Relaxed structures from a DFT study of one added water molecule (whole or as two hydroxyls) in amorphous InGaZnO4 (cooled at 270 K/ps)

They can include metastable forms and reference structures, such as a clean host or a free molecule. Learned potentials proposed many of the starting structures, and made any amorphous part.

A periodic cell (Ga24H2In24O97Zn24), relaxed in HSE06:
171
Lattice="13.0612 0 0 0 13.0612 0 0 0 13.0612" pbc="T T T"
O 10.727 0.021 0.217
Ga 1.155 2.51 0.222
O 9.665 5.727 0.305
In 3.492 8.374 0.257
O 6.539 1.739 0.425
O 2.928 6.34 0.428
O 3.426 10.495 0.385
O 12.414 2.046 0.486
In 7.793 6.678 0.54
O 8.582 8.723 0.739
O 10.777 10.213 0.746
Ga 11.86 11.653 0.673
Ga 6.686 3.462 0.882
O 5.583 8.389 1.004
In 11.529 6.129 1.068
O 7.845 12.104 1.192
In 6.891 10.156 1.258
In 5.822 0.123 1.802
O 5.252 4.206 1.789
O 1.872 2.825 1.93
O 11.701 7.968 1.908
In 3.331 4.804 2.04
O 2.335 12.672 1.973
Ga 11.701 1.186 2.065
O 7.981 3.869 2.145
O 12.312 12.502 2.246
O 11.552 4.511 2.304
In 9.945 9.126 2.404
O 5.439 11.198 2.382
O 7.015 6.758 2.513
O 3.363 8.495 2.524
In 3.476 10.61 2.543
O 4.452 1.488 2.614
O 9.983 1.573 2.637
O 1.007 10.199 2.566
Zn 8.694 13.057 2.619
Ga 2.681 1.317 2.694
Zn 9.789 3.713 2.677
Ga 5.188 7.707 2.693
O 1.532 5.522 2.751
Ga 12.857 8.93 2.995
Zn 6.66 4.948 3.082
In 0.288 3.962 3.197
O 8.162 10.056 3.208
O 7.025 0.581 3.489
O 12.587 1.997 3.463
O 4.301 6.245 3.465
In 0.955 12.037 3.517
In 2.346 7.168 3.918
Zn 7.669 8.088 3.92
O 11.424 9.804 3.925
Zn 4.896 2.637 4.127
O 9.507 7.868 4.097
O 5.84 8.659 4.142
O 0.419 7.754 4.213
O 1.854 0.899 4.317
O 3.336 3.761 4.418
O 2.902 11.341 4.447
O 9.498 12.529 4.381
O 9.742 3.635 4.73
O 6.233 4.084 4.745
Zn 11.134 11.577 4.718
In 9.819 1.504 4.816
In 8.097 10.909 5.136
O 12.746 12.627 5.108
Ga 0.12 1.582 5.226
Ga 6.583 0.595 5.254
O 0.171 3.709 5.303
In 4.64 5.336 5.43
Ga 10.468 8.798 5.36
O 4.874 1.193 5.502
Zn 7.966 3.747 5.613
O 2.716 8.559 5.72
O 2.549 6.001 5.76
O 8.001 1.678 5.919
Zn 11.314 3.91 5.928
In 3.076 0.346 6.032
Zn 0.017 8.069 6.028
Ga 5.659 8.728 5.965
Ga 2.999 10.32 5.988
O 9.958 10.468 6.064
O 11.439 1.791 6.166
In 2.143 3.938 6.175
O 6.856 12.121 6.244
O 11.247 7.542 6.34
O 5.504 6.974 6.442
O 7.461 9.126 6.351
O 4.723 10.164 6.647
O 1.54 1.761 6.684
O 12.752 9.899 6.825
Zn 0.019 11.77 6.834
O 2.041 11.685 6.906
Ga 2.532 7.298 7.087
O 4.201 4.228 7.209
O 7.797 4.469 7.37
O 10.808 4.673 7.626
O 0.815 7.415 7.698
Zn 5.602 11.55 7.733
Zn 7.945 1.218 7.845
Zn 6.032 3.897 7.911
Zn 10.812 6.675 7.941
Zn 10.059 11.416 7.913
O 4.078 12.943 8.025
Ga 8.059 8.718 8.086
O 11.736 12.483 8.066
O 1.518 4.257 8.194
In 11.199 1.447 8.304
O 6.269 2.018 8.317
Zn 5.601 6.821 8.367
Ga 1.377 2.213 8.539
Ga 9.191 4.284 8.535
O 3.61 6.902 8.504
O 9.065 7.263 8.508
In 0.347 9.245 8.623
O 9.403 2.427 8.742
Zn 12.697 4.645 8.811
O 2.472 9.559 8.817
O 8.889 10.159 8.784
O 8.926 12.895 8.752
Ga 4.72 1.382 8.928
O 12.691 2.689 8.924
In 2.481 11.699 9.033
O 6.531 8.361 9.145
O 3.157 2.438 9.205
In 3.354 4.758 9.264
O 1.377 0.502 9.403
O 5.565 5.167 9.414
O 11.768 6.115 9.617
O 5.905 11.429 9.645
O 0.562 11.018 9.918
Zn 12.709 12.685 9.923
In 7.927 11.461 10.095
O 8.759 4.933 10.235
In 2.902 8.014 10.157
Zn 9.155 1.35 10.398
Zn 9.021 6.91 10.394
O 11.32 0.758 10.548
O 12.613 8.766 10.499
O 2.221 6.087 10.599
Zn 2.832 1.062 10.815
O 4.881 1.427 10.793
Zn 6.739 5.201 10.864
Ga 6.35 8.551 10.998
O 3.1 11.982 11.018
Ga 11.957 7.167 11.066
H 4.383 3.062 11.208
O 7.803 0.249 11.308
O 4.523 8.692 11.301
O 4.024 3.964 11.357
Ga 0.599 9.944 11.471
O 9.384 10.927 11.528
O 7.322 7.101 11.55
O 10.282 7.862 11.572
In 4.856 10.993 11.567
H 3.152 3.859 11.828
O 9.757 2.511 11.921
O 1.876 8.727 11.902
Ga 6.151 0.814 11.952
O 6.74 10.094 11.966
Zn 9.204 4.288 12.139
Ga 11.216 1.491 12.223
Ga 1.602 5.797 12.302
O 1.604 3.968 12.371
Ga 9.752 9.408 12.429
O 1.936 1.075 12.493
O 12.84 6.341 12.488
O 7.212 4.666 12.639
O 0.274 11.3 12.679
Zn 8.946 12.399 12.736
O 5.237 12.581 12.865
In 2.227 12.144 13.011
